Relaxed structures from a DFT study of the reaction SiMe3Cl → SiMe3* + Cl* (dissociative adsorption) on bare monoclinic HfO2(-111)

They can include metastable forms and reference structures, such as a clean host or a free molecule. Learned potentials proposed many of the starting structures, and made any amorphous part.

A slab (C3ClH9Hf36O72Si), relaxed in r2SCAN+rVV10 with the first 36 atoms held:
122
Lattice="11.8704 0 0 -4.9449 11.0328 0 0 0 27.5" pbc="T T F"
O 7.924 3.174 6
O 2.319 6.852 6
O -3.286 10.529 6
O 10.59 0.416 6.448
O 4.985 4.093 6.448
O -0.62 7.771 6.448
O 4.385 0.5 6.553
O -1.22 4.177 6.553
O 5.045 7.855 6.553
O 8.164 0.628 6.949
Hf 9.442 2.306 6.904
O 2.559 4.306 6.949
Hf 3.837 5.984 6.904
O -3.046 7.983 6.949
Hf -1.768 9.662 6.904
O 1.771 1.988 7.136
O 8.036 5.665 7.136
O 2.431 9.343 7.136
Hf 3.79 2.556 7.16
Hf -1.815 6.234 7.16
Hf 4.451 9.911 7.16
Hf 6.25 0.095 7.445
Hf 0.579 0.316 7.425
Hf 0.645 3.773 7.445
Hf 6.844 3.994 7.425
Hf 6.91 7.45 7.445
Hf 1.239 7.671 7.425
O 5.826 2.098 7.943
O 0.221 5.776 7.943
O 6.486 9.454 7.943
O -0.571 2.208 8.154
O 5.695 5.886 8.154
O 0.09 9.564 8.154
O 8.513 3.06 8.492
O 2.908 6.738 8.492
O -2.697 10.416 8.492
O 3.74 2.894 9.131
O -1.868 6.592 9.135
O 4.397 10.261 9.118
O 6.632 0.18 9.496
O 1.037 3.862 9.496
O 7.303 7.529 9.497
O 0.22 0.265 9.733
O 6.5 3.95 9.733
O 0.89 7.627 9.73
Hf 5.485 2.023 10.03
Hf -0.128 5.711 10.028
Hf 6.164 9.374 10.039
O 4.212 0.431 10.216
O -1.395 4.114 10.161
O 4.877 7.778 10.167
Hf -0.276 2.246 10.28
Hf 5.986 5.922 10.273
Hf 0.362 9.609 10.283
Hf 8.545 3.556 10.499
Hf 2.944 7.202 10.471
Hf -2.696 10.877 10.51
O 9.659 1.678 10.611
O 4.04 5.348 10.577
O -1.554 9.032 10.587
Hf 8.38 0.095 10.714
Hf 2.763 3.752 10.741
Hf -2.848 7.46 10.774
O 1.772 1.832 11.041
O 2.418 9.187 11.044
O 8.039 5.531 11.06
O 7.225 1.93 11.268
O 1.621 5.605 11.274
O -3.98 9.276 11.272
O 4.533 2.894 11.64
O -1.087 6.562 11.647
O 5.098 10.171 11.604
O -0.211 2.853 12.254
O 6.018 6.413 12.278
O 0.447 10.114 12.322
O 8.837 3.584 12.612
O 3.247 7.272 12.592
O -2.338 10.914 12.64
O 8.037 0.009 12.816
O 2.44 3.689 12.826
O -3.174 7.401 12.878
O 0.135 0.18 13.205
Hf 2.17 9.085 13.214
Hf 1.397 1.788 13.341
Hf 7.617 2.012 13.317
Hf 7.704 5.482 13.346
Hf 2.026 5.682 13.321
Hf -3.581 9.404 13.471
Hf 4.489 3.244 13.601
O 6.504 3.802 13.635
Hf -1.097 6.914 13.608
O 0.94 7.494 13.617
Hf 5.137 10.612 13.554
O 6.34 8.878 13.809
Hf -0.604 10.859 13.841
O 5.725 1.458 13.877
Hf -1.178 3.503 13.855
O 0.144 5.171 13.9
Hf 5.11 7.176 13.866
O -1.506 8.908 14.088
O 9.479 1.615 14.199
O 3.888 5.3 14.208
O 3.303 1.713 14.258
O -2.312 5.367 14.315
O 3.914 9.038 14.307
O 0.298 2.561 14.759
O 6.615 6.307 14.771
O 1.093 9.952 14.85
Cl -3.398 10.426 15.735
Si 1.126 9.879 16.514
H 1.044 7.398 16.616
H 3.922 0.155 16.704
H -0.578 8.117 16.708
H 8.206 0.072 16.761
H 5.348 1.202 16.835
H 3.529 9.365 16.869
C 0.46 8.219 17.041
C 4.945 0.219 17.094
C 2.848 10.169 17.15
H 0.469 8.102 18.127
H 4.84 0.182 18.182
H 2.84 10.242 18.241
